Relaxed structures from a DFT study of the etch step (*O)2Si(OH)2 + HCl(g) → (*O)SiCl(OH)2 + *OH (HCl breaking the Si-O back bond) on amorphous SiO2 with 4.1 OH per nm²

They can include metastable forms and reference structures, such as a clean host or a free molecule. Learned potentials proposed many of the starting structures, and made any amorphous part.

A slab (ClH13O60Si29), relaxed in r2SCAN+rVV10 with the first 34 atoms held:
103
Lattice="12.0481 0 0 -0.1842 12.0409 0 0 0 25" pbc="T T F"
H 6.495 8.504 6
H 1.397 2.37 6.221
H 5.891 4.253 6.189
H 11.44 11.547 6.235
O 0.269 11.591 6.618
O 0.771 2.226 6.933
O 8.161 3.645 7.092
H 10.633 4.226 7.212
Si 6.606 3.958 7.436
Si 6.571 8.685 7.449
Si 0.771 0.764 7.654
O 7.192 10.182 7.744
H 2.94 4.14 7.884
Si 9.444 3.98 8.027
O 5.941 2.668 8.148
O 7.549 7.546 8.092
O 5.076 8.57 8.086
O 2.237 0.405 8.21
O 6.488 5.182 8.481
O 9.145 0.083 8.704
O 11.695 0.874 8.784
O 9.067 5.368 8.81
O 3.884 10.753 8.875
O 9.703 2.679 8.951
Si 7.654 6.183 8.968
Si 7.948 10.878 9.001
Si 3.326 0.06 9.347
Si 10.2 1.178 9.301
Si 4.285 9.267 9.312
O 8.806 9.659 9.647
O 2.968 8.441 9.835
O 6.863 11.426 10.101
O 5.329 9.28 10.562
O 2.308 11.819 10.685
Si 3.015 4.295 9.33
O 3.009 5.891 9.46
O 4.47 1.165 9.66
Si 5.367 2.515 9.67
O 4.383 3.747 9.987
O 1.805 3.599 10.158
O 7.322 6.419 10.537
Si 2.856 7.021 10.571
O 6.525 2.627 10.814
O 10.353 1.095 10.903
Si 9.201 9.47 11.211
O 1.414 6.791 11.286
O 10.694 9.986 11.477
O 11.728 3.277 11.554
O 4.137 7.028 11.577
Si 1.295 3.309 11.67
O 9.006 7.957 11.713
Si 7.113 11.485 11.708
O 9.041 3.181 11.77
Si 10.448 2.362 11.917
Si 4.962 8.403 11.911
O 7.963 0.861 12.03
Si 7.609 2.434 12.011
Si 7.656 7.086 11.966
Si 2.013 0.284 12.14
O 8.191 10.362 12.098
O 1.951 1.917 12.218
O 0.337 11.785 12.36
O 6.408 8.002 12.488
O 1.685 4.569 12.653
Si 1.179 6.118 12.744
O 5.876 11.305 12.737
O 3.956 9.253 12.844
Si 11.43 10.573 12.786
O 7.938 6.058 13.176
O 11.71 6.147 13.34
O 0.239 9.311 13.337
O 2.765 11.625 13.268
O 10.716 1.833 13.41
O 7.147 2.755 13.528
O 1.954 7.159 13.738
O 10.371 11.211 13.852
Si 3.372 10.28 13.952
Si 1.174 8.462 14.351
Si 5.959 11.275 14.391
Si 10.315 0.681 14.467
Si 8.223 6.474 14.736
O 8.751 0.901 14.8
Si 11.185 6.603 14.823
O 9.699 7.188 14.764
H 8.043 10.51 14.753
O 6.231 0.73 14.95
Si 7.403 1.839 14.875
O 2.277 9.504 14.879
O 7.124 10.26 14.902
O 4.574 10.669 14.935
H 7.051 8.373 15.153
O 7.105 7.427 15.363
O 0.118 7.794 15.411
O 8.327 5.125 15.639
O 11.271 0.906 15.748
O 11.127 5.33 15.836
H 11.84 4.69 15.888
H 9.224 4.944 15.959
H 7.544 3.691 16.069
O 7.356 2.74 16.187
H 11.284 0.203 16.406
H 11.014 9.111 16.41
Cl 10.242 9.926 17.054

A slab (ClH13O60Si29), relaxed in r2SCAN+rVV10 with the first 34 atoms held:
103
Lattice="12.0481 0 0 -0.1842 12.0409 0 0 0 25" pbc="T T F"
H 6.495 8.504 6
H 1.397 2.37 6.221
H 5.891 4.253 6.189
H 11.44 11.547 6.235
O 0.269 11.591 6.618
O 0.771 2.226 6.933
O 8.161 3.645 7.092
H 10.633 4.226 7.212
Si 6.606 3.958 7.436
Si 6.571 8.685 7.449
Si 0.771 0.764 7.654
O 7.192 10.182 7.744
H 2.94 4.14 7.884
Si 9.444 3.98 8.027
O 5.941 2.668 8.148
O 7.549 7.546 8.092
O 5.076 8.57 8.086
O 2.237 0.405 8.21
O 6.488 5.182 8.481
O 9.145 0.083 8.704
O 11.695 0.874 8.784
O 9.067 5.368 8.81
O 3.884 10.753 8.875
O 9.703 2.679 8.951
Si 7.654 6.183 8.968
Si 7.948 10.878 9.001
Si 3.326 0.06 9.347
Si 10.2 1.178 9.301
Si 4.285 9.267 9.312
O 8.806 9.659 9.647
O 2.968 8.441 9.835
O 6.863 11.426 10.101
O 5.329 9.28 10.562
O 2.308 11.819 10.685
Si 3.02 4.286 9.325
O 3.028 5.884 9.449
O 4.472 1.162 9.659
Si 5.365 2.511 9.663
O 4.387 3.742 9.991
O 1.81 3.571 10.135
O 7.337 6.412 10.544
Si 2.86 7.015 10.555
O 6.543 2.622 10.779
O 10.358 1.099 10.902
O 1.405 6.782 11.238
Si 9.176 9.49 11.222
O 10.65 10.041 11.504
O 11.754 3.266 11.562
O 4.132 7.027 11.574
O 9.058 3.196 11.725
Si 1.322 3.292 11.657
O 9.018 7.968 11.704
Si 7.09 11.504 11.712
Si 10.458 2.37 11.911
Si 4.973 8.391 11.913
O 7.97 0.872 12.033
Si 7.629 2.449 11.969
Si 7.689 7.078 11.97
Si 1.993 0.272 12.136
O 8.127 10.345 12.105
O 1.974 1.906 12.217
O 0.304 11.814 12.357
O 6.41 7.952 12.506
O 1.752 4.564 12.605
Si 1.181 6.092 12.686
O 5.832 11.389 12.731
Si 11.389 10.616 12.818
O 4.003 9.238 12.885
O 8.041 6.058 13.176
O 11.711 6.047 13.272
O 2.714 11.573 13.258
O 10.671 1.866 13.42
O 0.186 9.348 13.366
O 7.146 2.824 13.464
O 1.908 7.155 13.695
O 10.341 11.271 13.881
Si 3.337 10.25 13.964
Si 1.094 8.434 14.344
Si 5.877 11.405 14.387
Si 10.273 0.729 14.5
Si 8.369 6.511 14.708
O 8.7 0.977 14.829
Si 7.375 1.948 14.835
H 7.635 8.728 14.82
O 6.162 0.874 14.926
Si 11.427 6.255 14.875
O 8.363 8.096 14.938
O 2.251 9.436 14.871
O 7.076 10.451 14.935
O 4.514 10.75 14.937
H 7.96 10.836 14.922
O 9.868 6.061 15.134
O 0.039 7.685 15.347
O 7.306 5.691 15.649
O 0.088 5.06 15.75
O 11.188 0.802 15.817
H 7.342 3.897 15.904
H 1.002 5.177 16.019
O 7.385 2.941 16.085
H 11.033 1.519 16.449
H 7.205 6.032 16.542
H 11.223 4.093 16.853
Cl 10.528 3.35 17.682

A slab (ClH13O60Si29), relaxed in r2SCAN+rVV10 with the first 34 atoms held:
103
Lattice="12.0481 0 0 -0.1842 12.0409 0 0 0 25" pbc="T T F"
H 6.495 8.504 6
H 1.397 2.37 6.221
H 5.891 4.253 6.189
H 11.44 11.547 6.235
O 0.269 11.591 6.618
O 0.771 2.226 6.933
O 8.161 3.645 7.092
H 10.633 4.226 7.212
Si 6.606 3.958 7.436
Si 6.571 8.685 7.449
Si 0.771 0.764 7.654
O 7.192 10.182 7.744
H 2.94 4.14 7.884
Si 9.444 3.98 8.027
O 5.941 2.668 8.148
O 7.549 7.546 8.092
O 5.076 8.57 8.086
O 2.237 0.405 8.21
O 6.488 5.182 8.481
O 9.145 0.083 8.704
O 11.695 0.874 8.784
O 9.067 5.368 8.81
O 3.884 10.753 8.875
O 9.703 2.679 8.951
Si 7.654 6.183 8.968
Si 7.948 10.878 9.001
Si 3.326 0.06 9.347
Si 10.2 1.178 9.301
Si 4.285 9.267 9.312
O 8.806 9.659 9.647
O 2.968 8.441 9.835
O 6.863 11.426 10.101
O 5.329 9.28 10.562
O 2.308 11.819 10.685
Si 3.021 4.297 9.329
O 3.023 5.894 9.451
O 4.47 1.164 9.659
Si 5.366 2.512 9.666
O 4.389 3.747 9.988
O 1.813 3.602 10.159
O 7.321 6.424 10.534
Si 2.855 7.018 10.567
O 6.538 2.609 10.794
O 10.345 1.092 10.903
Si 9.195 9.474 11.217
O 1.408 6.777 11.265
O 11.731 3.277 11.536
O 10.672 10.015 11.516
O 4.136 7.026 11.573
Si 1.299 3.315 11.67
O 9.002 7.961 11.717
Si 7.101 11.487 11.704
O 9.041 3.177 11.768
Si 10.454 2.366 11.91
Si 4.961 8.399 11.911
Si 7.608 2.433 12.001
Si 7.656 7.081 11.965
Si 2.013 0.285 12.142
O 7.955 0.856 12.064
O 8.175 10.359 12.105
O 1.948 1.918 12.215
O 0.335 11.793 12.388
O 6.407 7.993 12.494
O 1.682 4.575 12.652
Si 1.176 6.127 12.738
O 5.854 11.297 12.713
O 3.961 9.251 12.847
Si 11.407 10.6 12.829
O 7.947 6.035 13.156
O 11.712 6.147 13.346
O 2.765 11.621 13.267
O 10.731 1.844 13.402
O 0.193 9.338 13.399
O 7.111 2.78 13.499
O 1.953 7.196 13.697
O 10.356 11.269 13.9
Si 3.37 10.274 13.954
Si 1.16 8.463 14.37
H 8.01 10.343 14.439
Si 5.96 11.249 14.364
Si 10.303 0.747 14.507
Si 8.249 6.4 14.723
Si 11.205 6.593 14.845
O 9.702 7.144 14.77
O 7.14 10.236 14.842
O 6.258 0.702 14.917
O 8.776 1.097 14.888
Si 7.347 1.884 14.856
O 2.272 9.509 14.882
O 4.578 10.665 14.935
H 7.004 8.238 15.167
O 7.111 7.304 15.395
O 0.154 7.749 15.43
Cl 3.864 3.164 15.552
O 8.385 5.017 15.577
O 11.139 5.302 15.84
O 11.176 0.935 15.853
H 9.286 4.857 15.903
H 11.975 0.424 15.983
H 5.079 3.038 15.993
O 7.053 2.815 16.136
H 7.435 3.716 16.068
H 11.923 4.791 16.051

A slab (ClH13O60Si29), relaxed in r2SCAN+rVV10 with the first 34 atoms held:
103
Lattice="12.0481 0 0 -0.1842 12.0409 0 0 0 25" pbc="T T F"
H 6.495 8.504 6
H 1.397 2.37 6.221
H 5.891 4.253 6.189
H 11.44 11.547 6.235
O 0.269 11.591 6.618
O 0.771 2.226 6.933
O 8.161 3.645 7.092
H 10.633 4.226 7.212
Si 6.606 3.958 7.436
Si 6.571 8.685 7.449
Si 0.771 0.764 7.654
O 7.192 10.182 7.744
H 2.94 4.14 7.884
Si 9.444 3.98 8.027
O 5.941 2.668 8.148
O 7.549 7.546 8.092
O 5.076 8.57 8.086
O 2.237 0.405 8.21
O 6.488 5.182 8.481
O 9.145 0.083 8.704
O 11.695 0.874 8.784
O 9.067 5.368 8.81
O 3.884 10.753 8.875
O 9.703 2.679 8.951
Si 7.654 6.183 8.968
Si 7.948 10.878 9.001
Si 3.326 0.06 9.347
Si 10.2 1.178 9.301
Si 4.285 9.267 9.312
O 8.806 9.659 9.647
O 2.968 8.441 9.835
O 6.863 11.426 10.101
O 5.329 9.28 10.562
O 2.308 11.819 10.685
Si 3.012 4.298 9.334
O 3.004 5.894 9.466
O 4.471 1.166 9.661
Si 5.367 2.517 9.674
O 4.385 3.75 9.985
O 1.808 3.606 10.174
O 7.275 6.427 10.522
Si 2.843 7.023 10.578
O 6.518 2.627 10.833
O 10.346 1.083 10.9
Si 9.194 9.444 11.216
O 1.405 6.794 11.295
O 11.712 3.274 11.539
O 10.694 9.915 11.518
O 4.13 7.036 11.58
Si 1.277 3.317 11.679
O 8.964 7.925 11.687
Si 7.116 11.488 11.701
O 9.043 3.175 11.774
Si 10.447 2.349 11.913
Si 4.942 8.414 11.91
O 7.966 0.861 12.034
Si 7.611 2.433 12.024
Si 7.614 7.078 11.952
Si 1.996 0.28 12.138
O 8.19 10.357 12.1
O 1.918 1.913 12.221
O 0.329 11.748 12.343
O 6.388 8.018 12.509
O 1.631 4.578 12.672
O 5.867 11.326 12.715
Si 1.162 6.142 12.768
O 3.953 9.278 12.841
Si 11.457 10.517 12.808
O 7.785 5.99 13.135
O 2.751 11.637 13.277
O 10.731 1.802 13.398
O 11.695 6.237 13.366
O 0.317 9.295 13.356
O 7.187 2.752 13.557
O 2.007 7.154 13.732
O 10.408 11.169 13.881
Si 3.378 10.3 13.958
Si 1.246 8.447 14.391
Si 5.964 11.291 14.365
Si 10.338 0.648 14.454
O 9.85 7.838 14.458
H 8.015 10.396 14.452
Cl 5.225 5.505 14.642
Si 7.161 6.09 14.644
O 8.771 0.841 14.775
Si 11.092 6.882 14.756
O 7.136 10.258 14.828
O 6.249 0.733 14.948
Si 7.452 1.809 14.889
O 2.334 9.504 14.916
O 4.588 10.693 14.931
H 9.005 7.819 14.951
H 6.965 8.405 14.974
O 7.351 7.57 15.291
O 0.23 7.772 15.461
O 7.995 5.124 15.633
O 11.288 0.916 15.737
H 8.958 5.285 15.736
O 10.612 5.681 15.762
H 11.232 4.99 16.008
H 7.605 3.624 16.142
O 7.477 2.657 16.235
H 11.256 0.307 16.476

A slab (ClH13O60Si29), relaxed in r2SCAN+rVV10 with the first 34 atoms held:
103
Lattice="12.0481 0 0 -0.1842 12.0409 0 0 0 25" pbc="T T F"
H 6.495 8.504 6
H 1.397 2.37 6.221
H 5.891 4.253 6.189
H 11.44 11.547 6.235
O 0.269 11.591 6.618
O 0.771 2.226 6.933
O 8.161 3.645 7.092
H 10.633 4.226 7.212
Si 6.606 3.958 7.436
Si 6.571 8.685 7.449
Si 0.771 0.764 7.654
O 7.192 10.182 7.744
H 2.94 4.14 7.884
Si 9.444 3.98 8.027
O 5.941 2.668 8.148
O 7.549 7.546 8.092
O 5.076 8.57 8.086
O 2.237 0.405 8.21
O 6.488 5.182 8.481
O 9.145 0.083 8.704
O 11.695 0.874 8.784
O 9.067 5.368 8.81
O 3.884 10.753 8.875
O 9.703 2.679 8.951
Si 7.654 6.183 8.968
Si 7.948 10.878 9.001
Si 3.326 0.06 9.347
Si 10.2 1.178 9.301
Si 4.285 9.267 9.312
O 8.806 9.659 9.647
O 2.968 8.441 9.835
O 6.863 11.426 10.101
O 5.329 9.28 10.562
O 2.308 11.819 10.685
Si 3.008 4.297 9.335
O 2.997 5.893 9.47
O 4.471 1.166 9.661
Si 5.366 2.518 9.673
O 4.382 3.75 9.986
O 1.805 3.603 10.176
O 7.27 6.421 10.523
Si 2.842 7.024 10.581
O 6.519 2.63 10.828
O 10.343 1.078 10.9
Si 9.197 9.444 11.215
O 1.407 6.799 11.304
O 10.7 9.907 11.516
O 11.712 3.262 11.551
O 4.13 7.037 11.581
Si 1.277 3.313 11.683
O 8.963 7.922 11.672
Si 7.119 11.486 11.702
O 9.047 3.171 11.776
Si 10.446 2.337 11.921
Si 7.614 7.079 11.949
Si 4.944 8.415 11.91
O 7.961 0.862 12.037
Si 7.611 2.436 12.019
Si 1.999 0.279 12.138
O 8.196 10.358 12.098
O 1.925 1.912 12.225
O 0.331 11.748 12.339
O 6.39 8.02 12.508
O 1.63 4.577 12.672
O 5.871 11.324 12.719
Si 1.159 6.14 12.773
O 3.957 9.278 12.844
Si 11.465 10.513 12.803
O 7.788 5.998 13.139
O 0.334 9.295 13.347
O 2.753 11.635 13.277
O 10.721 1.781 13.405
O 11.688 6.241 13.36
O 7.181 2.763 13.55
O 2.004 7.147 13.745
O 10.419 11.162 13.877
Si 3.382 10.301 13.961
O 9.854 7.852 14.379
Si 1.253 8.451 14.393
Si 5.962 11.302 14.369
Si 10.326 0.623 14.464
H 8.03 10.447 14.531
Cl 5.241 5.531 14.671
Si 7.177 6.114 14.651
Si 11.091 6.908 14.737
O 8.759 0.848 14.774
O 7.134 10.277 14.849
O 6.238 0.75 14.944
Si 7.445 1.821 14.878
H 9.032 7.868 14.91
O 2.345 9.499 14.921
O 4.59 10.698 14.934
H 6.985 8.43 14.983
O 7.377 7.594 15.293
O 0.224 7.787 15.462
O 8.015 5.144 15.638
O 11.233 0.727 15.797
H 8.975 5.311 15.75
O 10.638 5.718 15.775
H 7.617 3.643 16.119
O 7.498 2.676 16.222
H 10.998 1.383 16.455
H 11.16 5.619 16.575

A slab (ClH13O60Si29), relaxed in r2SCAN+rVV10 with the first 34 atoms held:
103
Lattice="12.0481 0 0 -0.1842 12.0409 0 0 0 25" pbc="T T F"
H 6.495 8.504 6
H 1.397 2.37 6.221
H 5.891 4.253 6.189
H 11.44 11.547 6.235
O 0.269 11.591 6.618
O 0.771 2.226 6.933
O 8.161 3.645 7.092
H 10.633 4.226 7.212
Si 6.606 3.958 7.436
Si 6.571 8.685 7.449
Si 0.771 0.764 7.654
O 7.192 10.182 7.744
H 2.94 4.14 7.884
Si 9.444 3.98 8.027
O 5.941 2.668 8.148
O 7.549 7.546 8.092
O 5.076 8.57 8.086
O 2.237 0.405 8.21
O 6.488 5.182 8.481
O 9.145 0.083 8.704
O 11.695 0.874 8.784
O 9.067 5.368 8.81
O 3.884 10.753 8.875
O 9.703 2.679 8.951
Si 7.654 6.183 8.968
Si 7.948 10.878 9.001
Si 3.326 0.06 9.347
Si 10.2 1.178 9.301
Si 4.285 9.267 9.312
O 8.806 9.659 9.647
O 2.968 8.441 9.835
O 6.863 11.426 10.101
O 5.329 9.28 10.562
O 2.308 11.819 10.685
Si 3.021 4.299 9.331
O 3.006 5.894 9.472
O 4.469 1.167 9.663
Si 5.367 2.517 9.667
O 4.391 3.752 9.987
O 1.82 3.592 10.162
O 7.271 6.495 10.493
Si 2.844 7.026 10.58
O 6.539 2.629 10.796
O 10.367 1.091 10.9
Si 9.175 9.466 11.224
O 1.393 6.789 11.284
O 11.738 3.283 11.539
O 10.663 9.99 11.513
O 4.117 7.041 11.594
Si 1.303 3.311 11.672
O 8.993 7.958 11.75
Si 7.108 11.518 11.704
O 9.068 3.188 11.754
Si 10.467 2.363 11.905
Si 4.985 8.391 11.92
O 7.991 0.882 12.016
Si 7.63 2.457 11.985
Si 7.66 7.043 11.956
Si 2.006 0.279 12.139
O 8.153 10.362 12.108
O 1.945 1.913 12.224
O 0.33 11.777 12.368
O 6.413 7.941 12.517
O 1.681 4.575 12.655
Si 1.165 6.123 12.75
O 5.868 11.412 12.742
Si 11.418 10.574 12.813
O 7.967 5.796 12.917
O 4.03 9.271 12.881
O 2.76 11.616 13.261
O 10.744 1.838 13.4
O 11.703 6.137 13.384
O 0.221 9.321 13.384
O 7.154 2.79 13.495
H 8.678 5.928 13.554
O 1.956 7.174 13.718
O 10.358 11.226 13.881
Si 3.394 10.292 13.963
Si 1.179 8.461 14.375
H 7.991 10.483 14.418
Si 5.947 11.383 14.394
Si 10.325 0.71 14.468
O 8.769 0.968 14.81
Si 7.441 1.923 14.856
Si 11.248 6.55 14.907
O 9.696 7.013 14.875
O 2.304 9.499 14.88
O 7.144 10.376 14.87
O 4.571 10.765 14.95
O 6.25 0.831 14.988
H 7.087 8.63 15.324
O 0.167 7.76 15.442
O 7.184 7.682 15.529
O 11.292 0.932 15.746
O 11.254 5.282 15.922
H 7.416 3.852 16.049
O 7.509 2.893 16.127
H 0.015 4.808 16.123
Si 8.56 7.091 16.067
H 11.3 0.274 16.443
O 8.261 5.576 16.579
H 9.052 5.081 16.826
Cl 9.377 8.225 17.559

A slab (ClH13O60Si29), relaxed in r2SCAN+rVV10 with the first 34 atoms held:
103
Lattice="12.0481 0 0 -0.1842 12.0409 0 0 0 25" pbc="T T F"
H 6.495 8.504 6
H 1.397 2.37 6.221
H 5.891 4.253 6.189
H 11.44 11.547 6.236
O 0.269 11.59 6.618
O 0.771 2.226 6.933
O 8.161 3.645 7.092
H 10.634 4.226 7.212
Si 6.606 3.958 7.436
Si 6.571 8.685 7.449
Si 0.771 0.764 7.654
O 7.192 10.182 7.744
H 2.94 4.14 7.884
Si 9.444 3.98 8.027
O 5.941 2.668 8.148
O 7.549 7.546 8.092
O 5.076 8.57 8.086
O 2.237 0.405 8.21
O 6.488 5.182 8.481
O 9.145 0.083 8.704
O 11.695 0.874 8.784
O 9.067 5.368 8.81
O 3.884 10.753 8.875
O 9.703 2.679 8.951
Si 7.654 6.183 8.968
Si 7.948 10.878 9
Si 3.326 0.06 9.346
Si 10.2 1.178 9.301
Si 4.285 9.267 9.312
O 8.806 9.659 9.647
O 2.968 8.441 9.835
O 6.863 11.426 10.101
O 5.329 9.28 10.562
O 2.308 11.819 10.685
Si 3.013 4.296 9.329
O 3.002 5.89 9.477
O 4.469 1.166 9.662
Si 5.362 2.517 9.665
O 4.381 3.749 9.987
O 1.806 3.584 10.147
O 7.29 6.474 10.504
Si 2.841 7.027 10.58
O 6.527 2.631 10.8
O 10.36 1.098 10.902
Si 9.167 9.454 11.227
O 1.389 6.799 11.282
O 11.728 3.293 11.543
O 10.662 9.96 11.512
O 4.112 7.046 11.599
O 9.05 3.192 11.745
Si 1.293 3.311 11.66
Si 7.107 11.507 11.71
O 8.971 7.949 11.759
Si 10.453 2.374 11.904
Si 4.968 8.406 11.922
O 7.975 0.88 12.027
Si 7.619 2.455 11.984
Si 7.631 7.046 11.97
Si 1.987 0.281 12.128
O 8.159 10.362 12.104
O 1.928 1.913 12.217
O 0.316 11.766 12.327
O 6.395 7.971 12.529
O 1.701 4.573 12.633
Si 1.167 6.115 12.739
Si 11.418 10.563 12.8
O 5.87 11.386 12.754
O 4.001 9.283 12.873
O 7.868 5.82 12.978
O 2.724 11.624 13.264
O 10.716 1.848 13.401
O 11.72 6.116 13.393
O 0.218 9.315 13.39
O 7.144 2.786 13.499
O 1.959 7.16 13.721
H 7.765 6.065 13.907
O 10.391 11.24 13.872
Si 3.362 10.301 13.958
Si 1.173 8.448 14.372
Si 5.929 11.362 14.407
Si 10.33 0.699 14.466
O 8.775 0.957 14.831
Si 7.447 1.9 14.842
O 2.293 9.488 14.881
O 7.035 10.308 14.946
H 7.985 10.474 14.924
O 4.527 10.788 14.944
O 6.251 0.819 14.981
Si 11.43 6.37 14.993
H 7.045 8.413 15.134
O 9.86 6.588 15.242
O 7.471 7.562 15.349
O 0.179 7.745 15.457
O 11.267 0.777 15.782
O 9.461 9.199 15.823
O 11.887 5.097 15.883
H 0.775 4.931 16.007
Si 8.936 7.674 16.014
O 7.56 2.885 16.113
H 7.11 3.731 16.082
H 10.364 9.416 16.07
H 11.193 1.555 16.339
Cl 8.903 7.156 17.982
